Relaxed structures from a DFT study of interstitial Cu at the perfect 60° dislocation in Si (Fd-3m)

They can include metastable forms and reference structures, such as a clean host or a free molecule. Learned potentials proposed many of the starting structures, and made any amorphous part.

The defect in the dipole's cell (CuSi576, charge +1), relaxed in r2SCAN:
577
Lattice="18.2425 -18.9558 -1.0481 21.6862 18.9558 0.6063 0 0 15.3992" pbc="T T T"
Si 23.822 -0.402 -0.19
Si 25.964 0.448 -0.184
Si 17.622 -2.762 -0.061
Si 19.826 -16.201 0.009
Si 22.111 -15.403 0.022
Si 15.474 -3.598 0.007
Si 22.09 -3.563 -0.031
Si 24.295 -2.739 -0.004
Si 15.487 -15.43 0.065
Si 15.638 -13.08 0.134
Si 22.274 -13.034 0.071
Si 17.844 -12.25 0.087
Si 24.548 -12.272 0.112
Si 17.888 -9.891 0.106
Si 24.592 -9.877 0.109
Si 20.099 -9.087 0.082
Si 13.498 -6.833 0.144
Si 20.044 -6.724 0.051
Si 26.837 -6.652 0.126
Si 15.639 -5.951 0.087
Si 22.255 -5.928 0.051
Si 11.297 -3.18 0.142
Si 13.54 -9.151 0.174
Si 26.848 -9.078 0.169
Si 29.093 -5.768 0.194
Si 29.092 -3.315 0.157
Si 11.34 -9.881 0.341
Si 10.892 -0.932 0.33
Si 31.543 -2.634 0.365
Si 9.127 -6.143 0.48
Si 38.802 -0.426 0.514
Si 32.248 -0.331 0.458
Si 34.519 0.402 0.519
Si 6.913 -6.785 0.602
Si 9.142 -3.857 0.586
Si 34.954 2.736 0.729
Si 4.99 -2.748 0.755
Si 30.796 3.843 0.899
Si 33.027 6.769 0.879
Si 5.436 -0.412 0.968
Si 7.71 0.309 1.037
Si 1.151 0.411 0.973
Si 30.812 6.13 0.999
Si 8.401 2.619 1.133
Si 28.597 9.865 1.138
Si 29.061 0.886 1.163
Si 28.646 3.142 1.321
Si 10.842 3.29 1.341
Si 10.841 5.744 1.296
Si 26.443 6.805 1.326
Si 13.088 9.061 1.318
Si 26.401 9.127 1.301
Si 24.303 13.065 1.347
Si 17.676 5.913 1.432
Si 24.296 5.935 1.39
Si 13.094 6.634 1.36
Si 19.887 6.709 1.43
Si 19.837 9.072 1.401
Si 15.344 9.861 1.376
Si 22.048 9.876 1.375
Si 22.097 12.236 1.395
Si 15.395 12.256 1.379
Si 17.669 13.019 1.415
Si 24.458 15.417 1.417
Si 15.62 2.725 1.495
Si 22.307 2.748 1.538
Si 17.828 3.547 1.514
Si 24.457 3.582 1.47
Si 17.841 15.387 1.471
Si 20.124 16.188 1.478
Si 13.973 -0.458 1.674
Si 20.538 -0.413 1.723
Si 16.112 0.388 1.662
Si 22.716 0.407 1.731
Si 27.185 -0.304 1.756
Si 18.76 -15.4 1.945
Si 18.749 -3.569 1.881
Si 25.535 -3.504 1.945
Si 14.374 -2.808 1.926
Si 20.931 -2.761 1.871
Si 16.524 -16.238 1.969
Si 18.929 -13.04 2.001
Si 21.168 -12.239 1.996
Si 21.217 -9.872 2.006
Si 16.795 -9.098 2.036
Si 23.455 -9.083 2.024
Si 16.735 -6.745 2.012
Si 23.415 -6.704 1.987
Si 18.919 -5.929 1.968
Si 25.649 -5.888 2.026
Si 12.362 -3.908 2.046
Si 27.777 -2.616 2.01
Si 14.578 -12.261 2.067
Si 14.611 -9.925 2.095
Si 27.973 -9.923 2.113
Si 30.23 -6.623 2.145
Si 12.434 -6.19 2.122
Si 32.519 -5.883 2.25
Si 10.237 -9.163 2.304
Si 32.643 -3.498 2.297
Si 31.185 0.711 2.273
Si 10.229 -6.863 2.366
Si 34.991 -2.762 2.352
Si 35.508 -0.433 2.441
Si 8.123 -2.952 2.546
Si 37.777 0.381 2.456
Si 5.865 -5.965 2.55
Si 5.937 -3.638 2.648
Si 33.96 3.616 2.671
Si 10.846 -0.899 2.775
Si 31.756 2.938 2.764
Si 34.058 5.946 2.775
Si 2.193 -0.4 2.899
Si 4.481 0.404 2.937
Si 8.568 -0.67 2.958
Si 4.955 2.741 2.994
Si 29.718 6.828 2.974
Si 29.698 9.131 3.034
Si 7.301 3.464 3.06
Si 7.42 5.855 3.094
Si 27.556 6.038 3.233
Si 9.708 6.597 3.198
Si 11.961 9.899 3.224
Si 25.311 9.929 3.221
Si 12.149 2.624 3.322
Si 14.286 5.877 3.307
Si 16.52 6.692 3.345
Si 23.19 6.727 3.315
Si 16.483 9.072 3.311
Si 23.137 9.081 3.292
Si 18.721 9.858 3.326
Si 18.775 12.226 3.338
Si 25.346 12.256 3.256
Si 21.016 13.027 3.331
Si 25.557 2.797 3.411
Si 14.395 3.494 3.384
Si 21.173 3.559 3.444
Si 27.649 3.71 3.357
Si 21.006 5.917 3.361
Si 21.193 15.387 3.392
Si 23.436 16.218 3.372
Si 12.688 0.305 3.502
Si 18.99 2.749 3.46
Si 17.22 -0.423 3.629
Si 19.384 0.402 3.62
Si 23.923 -0.392 3.678
Si 26.089 0.49 3.68
Si 22.103 -3.556 3.815
Si 17.63 -2.766 3.796
Si 24.317 -2.74 3.838
Si 19.824 -16.198 3.859
Si 15.47 -15.431 3.901
Si 22.106 -15.396 3.87
Si 22.272 -13.03 3.92
Si 17.842 -12.252 3.935
Si 20.1 -9.086 3.93
Si 20.047 -6.721 3.897
Si 15.639 -5.957 3.942
Si 22.259 -5.923 3.898
Si 15.484 -3.602 3.852
Si 11.22 -2.999 3.856
Si 15.632 -13.077 3.972
Si 24.545 -12.268 3.959
Si 17.888 -9.891 3.954
Si 24.591 -9.875 3.957
Si 26.847 -9.077 4.017
Si 13.511 -6.872 4.049
Si 26.836 -6.653 3.973
Si 29.087 -5.765 4.037
Si 29.079 -3.316 3.988
Si 13.544 -9.183 4.053
Si 11.338 -9.904 4.196
Si 31.503 -2.64 4.197
Si 32.07 -0.309 4.213
Si 9.136 -6.097 4.318
Si 34.411 0.41 4.326
Si 6.923 -6.757 4.444
Si 9.135 -3.798 4.41
Si 38.809 -0.433 4.367
Si 5.015 -2.75 4.622
Si 34.927 2.735 4.561
Si 33.017 6.744 4.736
Si 1.137 0.416 4.817
Si 30.802 3.786 4.769
Si 5.538 -0.425 4.858
Si 30.803 6.085 4.861
Si 7.881 0.288 4.975
Si 8.434 2.624 4.994
Si 28.601 9.89 4.982
Si 26.428 6.851 5.123
Si 26.397 9.163 5.122
Si 10.857 3.297 5.2
Si 10.847 5.748 5.151
Si 24.297 5.944 5.235
Si 13.097 6.636 5.212
Si 13.089 9.061 5.169
Si 15.344 9.86 5.228
Si 22.049 9.876 5.226
Si 22.099 12.237 5.247
Si 15.394 12.252 5.229
Si 24.31 13.059 5.208
Si 15.61 2.726 5.342
Si 28.718 2.979 5.315
Si 24.445 3.59 5.323
Si 17.672 5.91 5.285
Si 19.886 6.707 5.283
Si 19.836 9.072 5.253
Si 17.667 13.015 5.265
Si 17.836 15.38 5.317
Si 24.474 15.414 5.282
Si 20.118 16.183 5.325
Si 22.299 2.754 5.381
Si 17.824 3.542 5.365
Si 13.842 -0.502 5.496
Si 16.008 0.378 5.497
Si 22.71 0.411 5.544
Si 20.547 -0.414 5.554
Si 18.755 -3.572 5.732
Si 20.937 -2.761 5.717
Si 27.246 -0.32 5.672
Si 16.51 -16.233 5.81
Si 18.753 -15.403 5.793
Si 21.166 -12.242 5.847
Si 23.412 -6.707 5.837
Si 18.927 -5.93 5.818
Si 12.29 -3.739 5.809
Si 25.533 -3.511 5.795
Si 14.376 -2.811 5.763
Si 18.925 -13.042 5.851
Si 14.596 -12.275 5.922
Si 21.215 -9.874 5.856
Si 16.801 -9.096 5.887
Si 23.453 -9.087 5.873
Si 16.744 -6.742 5.862
Si 12.386 -6.064 5.938
Si 25.646 -5.892 5.875
Si 27.777 -2.639 5.857
Si 14.629 -9.949 5.955
Si 27.974 -9.917 5.962
Si 30.228 -6.613 5.989
Si 10.24 -9.144 6.144
Si 32.516 -5.87 6.094
Si 32.638 -3.48 6.129
Si 10.22 -6.842 6.205
Si 34.985 -2.755 6.193
Si 35.466 -0.42 6.248
Si 31.372 0.659 6.222
Si 37.755 0.385 6.286
Si 5.883 -5.96 6.407
Si 8.186 -2.951 6.42
Si 29.093 0.879 6.397
Si 5.983 -3.63 6.512
Si 34.003 3.625 6.532
Si 31.817 2.94 6.632
Si 34.075 5.951 6.629
Si 2.173 -0.397 6.727
Si 4.441 0.415 6.746
Si 4.953 2.747 6.835
Si 29.709 6.849 6.812
Si 8.77 -0.727 6.916
Si 7.3 3.479 6.9
Si 7.419 5.866 6.938
Si 29.702 9.149 6.875
Si 9.708 6.605 7.046
Si 27.573 3.891 7.121
Si 27.504 6.174 7.052
Si 23.143 9.084 7.143
Si 11.961 9.907 7.073
Si 25.328 9.906 7.082
Si 25.364 12.244 7.113
Si 12.151 2.593 7.181
Si 25.557 2.799 7.247
Si 14.392 3.485 7.238
Si 14.282 5.871 7.16
Si 21.014 5.916 7.211
Si 16.515 6.69 7.197
Si 23.198 6.731 7.165
Si 16.479 9.071 7.163
Si 18.718 9.857 7.177
Si 18.77 12.225 7.188
Si 21.009 13.024 7.181
Si 21.18 15.384 7.24
Si 23.418 16.221 7.214
Si 18.993 2.748 7.309
Si 21.177 3.556 7.296
Si 17.217 -0.419 7.444
Si 12.752 0.279 7.426
Si 19.392 0.401 7.45
Si 23.815 -0.401 7.511
Si 25.952 0.45 7.491
Si 17.622 -2.761 7.637
Si 19.826 -16.202 7.707
Si 22.111 -15.403 7.72
Si 20.045 -6.724 7.75
Si 22.256 -5.926 7.748
Si 15.474 -3.598 7.706
Si 22.095 -3.562 7.663
Si 24.3 -2.738 7.677
Si 15.487 -15.431 7.763
Si 15.638 -13.08 7.832
Si 22.274 -13.034 7.77
Si 17.844 -12.25 7.787
Si 24.548 -12.271 7.811
Si 17.889 -9.891 7.805
Si 24.592 -9.876 7.808
Si 20.1 -9.086 7.781
Si 13.498 -6.833 7.844
Si 26.839 -6.649 7.821
Si 15.639 -5.95 7.786
Si 29.086 -3.303 7.837
Si 11.298 -3.18 7.842
Si 13.54 -9.15 7.873
Si 26.848 -9.075 7.867
Si 29.09 -5.756 7.887
Si 11.341 -9.88 8.04
Si 31.522 -2.623 8.045
Si 10.893 -0.932 8.03
Si 32.232 -0.321 8.142
Si 9.127 -6.143 8.181
Si 38.801 -0.426 8.208
Si 34.508 0.401 8.213
Si 6.913 -6.785 8.303
Si 9.143 -3.857 8.286
Si 34.954 2.735 8.423
Si 4.991 -2.748 8.454
Si 30.796 3.844 8.59
Si 33.027 6.771 8.576
Si 5.436 -0.412 8.667
Si 7.711 0.309 8.737
Si 1.151 0.411 8.671
Si 30.812 6.129 8.697
Si 29.041 0.914 8.844
Si 8.401 2.619 8.832
Si 28.597 9.865 8.838
Si 28.641 3.163 9.023
Si 10.842 3.29 9.042
Si 10.841 5.745 8.996
Si 26.437 6.816 9.03
Si 13.086 9.065 9.018
Si 26.399 9.134 9.004
Si 24.303 13.064 9.047
Si 17.676 5.913 9.132
Si 24.294 5.939 9.09
Si 13.093 6.637 9.061
Si 19.887 6.709 9.129
Si 19.837 9.072 9.1
Si 15.341 9.868 9.079
Si 22.048 9.876 9.074
Si 22.097 12.235 9.094
Si 15.388 12.266 9.078
Si 17.664 13.021 9.115
Si 24.458 15.416 9.117
Si 15.621 2.725 9.194
Si 22.304 2.75 9.237
Si 17.828 3.547 9.213
Si 24.452 3.587 9.165
Si 17.825 15.389 9.167
Si 20.115 16.188 9.178
Si 13.974 -0.458 9.374
Si 20.531 -0.413 9.423
Si 27.171 -0.284 9.438
Si 16.112 0.388 9.362
Si 22.706 0.408 9.426
Si 18.763 -15.399 9.644
Si 18.748 -3.57 9.578
Si 25.519 -3.501 9.635
Si 14.374 -2.808 9.626
Si 20.93 -2.761 9.565
Si 16.527 -16.235 9.666
Si 18.931 -13.038 9.7
Si 21.169 -12.238 9.696
Si 21.218 -9.871 9.705
Si 16.795 -9.098 9.735
Si 23.456 -9.082 9.722
Si 16.735 -6.745 9.711
Si 23.415 -6.702 9.685
Si 18.919 -5.929 9.666
Si 25.649 -5.884 9.72
Si 12.363 -3.908 9.746
Si 27.751 -2.598 9.676
Si 14.578 -12.261 9.765
Si 14.611 -9.925 9.794
Si 27.973 -9.92 9.811
Si 30.227 -6.611 9.837
Si 12.434 -6.19 9.822
Si 10.237 -9.164 10.003
Si 32.513 -5.869 9.955
Si 32.618 -3.476 9.978
Si 31.168 0.716 9.96
Si 10.229 -6.863 10.066
Si 34.981 -2.755 10.056
Si 35.515 -0.428 10.128
Si 8.124 -2.952 10.246
Si 37.782 0.383 10.152
Si 5.865 -5.965 10.25
Si 5.938 -3.638 10.347
Si 33.964 3.616 10.364
Si 10.846 -0.899 10.475
Si 31.76 2.938 10.454
Si 34.058 5.946 10.471
Si 2.192 -0.4 10.597
Si 4.48 0.404 10.636
Si 8.568 -0.67 10.658
Si 4.955 2.742 10.693
Si 29.717 6.827 10.672
Si 29.698 9.13 10.735
Si 7.301 3.465 10.759
Si 7.42 5.856 10.793
Si 27.551 6.05 10.937
Si 9.708 6.599 10.898
Si 11.959 9.905 10.925
Si 25.309 9.932 10.924
Si 12.149 2.624 11.022
Si 27.639 3.722 11.049
Si 14.286 5.878 11.006
Si 16.52 6.693 11.045
Si 23.189 6.728 11.015
Si 16.482 9.073 11.01
Si 23.137 9.082 10.993
Si 18.721 9.859 11.025
Si 18.774 12.227 11.035
Si 25.345 12.259 10.958
Si 21.015 13.027 11.03
Si 25.549 2.804 11.108
Si 14.395 3.494 11.084
Si 21.171 3.559 11.143
Si 21.005 5.917 11.061
Si 21.191 15.388 11.089
Si 23.435 16.218 11.07
Si 12.689 0.305 11.202
Si 18.989 2.748 11.16
Si 17.218 -0.424 11.329
Si 19.381 0.401 11.321
Si 23.907 -0.39 11.376
Si 26.07 0.493 11.356
Si 22.092 -3.558 11.512
Si 17.63 -2.767 11.495
Si 24.303 -2.737 11.527
Si 19.825 -16.197 11.558
Si 15.482 -15.422 11.6
Si 22.108 -15.394 11.57
Si 22.274 -13.028 11.619
Si 17.845 -12.248 11.634
Si 20.101 -9.085 11.629
Si 20.045 -6.721 11.596
Si 15.638 -5.958 11.641
Si 22.258 -5.924 11.596
Si 15.484 -3.603 11.551
Si 11.22 -3 11.556
Si 15.636 -13.07 11.67
Si 24.548 -12.265 11.658
Si 17.889 -9.889 11.653
Si 24.593 -9.87 11.656
Si 26.851 -9.072 11.716
Si 13.51 -6.874 11.748
Si 26.835 -6.641 11.671
Si 29.099 -5.768 11.748
Si 29.002 -3.301 11.67
Si 13.543 -9.185 11.752
Si 11.336 -9.907 11.895
Si 31.548 -2.596 11.935
Si 32.111 -0.261 11.9
Si 9.136 -6.097 12.018
Si 34.458 0.432 12.024
Si 6.923 -6.757 12.144
Si 9.135 -3.799 12.11
Si 38.812 -0.432 12.065
Si 5.015 -2.749 12.321
Si 34.942 2.754 12.258
Si 33.016 6.739 12.434
Si 1.139 0.417 12.516
Si 30.808 3.78 12.46
Si 5.537 -0.424 12.558
Si 30.8 6.082 12.56
Si 7.881 0.288 12.675
Si 8.434 2.625 12.693
Si 28.6 9.89 12.682
Si 26.426 6.853 12.827
Si 26.395 9.165 12.826
Cu 29.662 -1.193 12.862
Si 10.857 3.297 12.9
Si 10.848 5.748 12.85
Si 24.295 5.944 12.936
Si 13.098 6.636 12.911
Si 13.089 9.062 12.867
Si 15.344 9.862 12.926
Si 22.049 9.877 12.926
Si 22.098 12.237 12.946
Si 15.395 12.256 12.927
Si 24.309 13.061 12.909
Si 15.61 2.725 13.042
Si 28.722 2.97 12.99
Si 24.442 3.589 13.023
Si 17.672 5.909 12.984
Si 19.885 6.706 12.983
Si 19.836 9.071 12.952
Si 17.668 13.016 12.964
Si 17.836 15.38 13.014
Si 24.474 15.416 12.98
Si 20.12 16.184 13.023
Si 22.296 2.755 13.081
Si 17.824 3.541 13.064
Si 13.842 -0.503 13.197
Si 16.008 0.377 13.197
Si 22.707 0.413 13.247
Si 20.545 -0.415 13.257
Si 18.754 -3.573 13.433
Si 20.935 -2.761 13.419
Si 27.21 -0.332 13.351
Si 16.512 -16.231 13.511
Si 18.755 -15.402 13.494
Si 21.166 -12.243 13.547
Si 23.405 -6.711 13.537
Si 18.927 -5.931 13.518
Si 12.29 -3.74 13.509
Si 25.479 -3.525 13.495
Si 14.376 -2.812 13.463
Si 18.926 -13.042 13.551
Si 14.596 -12.276 13.622
Si 21.213 -9.875 13.556
Si 16.8 -9.097 13.586
Si 23.452 -9.089 13.574
Si 16.743 -6.742 13.562
Si 12.386 -6.065 13.638
Si 25.641 -5.902 13.579
Si 27.727 -2.673 13.594
Si 14.628 -9.95 13.654
Si 27.974 -9.915 13.662
Si 30.238 -6.613 13.699
Si 10.24 -9.147 13.844
Si 32.525 -5.871 13.796
Si 10.22 -6.844 13.904
Si 32.663 -3.48 13.854
Si 35.004 -2.754 13.898
Si 31.409 0.656 13.932
Si 35.479 -0.417 13.953
Si 37.764 0.387 13.987
Si 5.882 -5.96 14.106
Si 8.185 -2.951 14.119
Si 29.094 0.878 14.112
Si 5.982 -3.629 14.211
Si 34.008 3.623 14.233
Si 31.813 2.954 14.335
Si 34.073 5.95 14.329
Si 2.172 -0.396 14.428
Si 4.441 0.416 14.446
Si 4.953 2.748 14.535
Si 29.71 6.847 14.512
Si 8.77 -0.727 14.615
Si 7.3 3.48 14.6
Si 7.419 5.867 14.638
Si 29.701 9.148 14.574
Si 27.51 6.157 14.746
Si 9.708 6.605 14.746
Si 27.582 3.869 14.815
Si 23.142 9.084 14.843
Si 11.964 9.904 14.772
Si 25.327 9.908 14.783
Si 25.363 12.245 14.814
Si 12.151 2.593 14.88
Si 25.558 2.794 14.946
Si 14.391 3.484 14.937
Si 14.282 5.87 14.858
Si 21.013 5.916 14.912
Si 16.516 6.688 14.895
Si 23.198 6.73 14.866
Si 16.48 9.068 14.86
Si 18.718 9.856 14.875
Si 18.772 12.224 14.887
Si 21.011 13.025 14.88
Si 21.183 15.385 14.937
Si 23.42 16.223 14.913
Si 18.993 2.748 15.01
Si 21.176 3.555 14.998
Si 17.217 -0.419 15.145
Si 12.752 0.278 15.125
Si 19.393 0.401 15.152
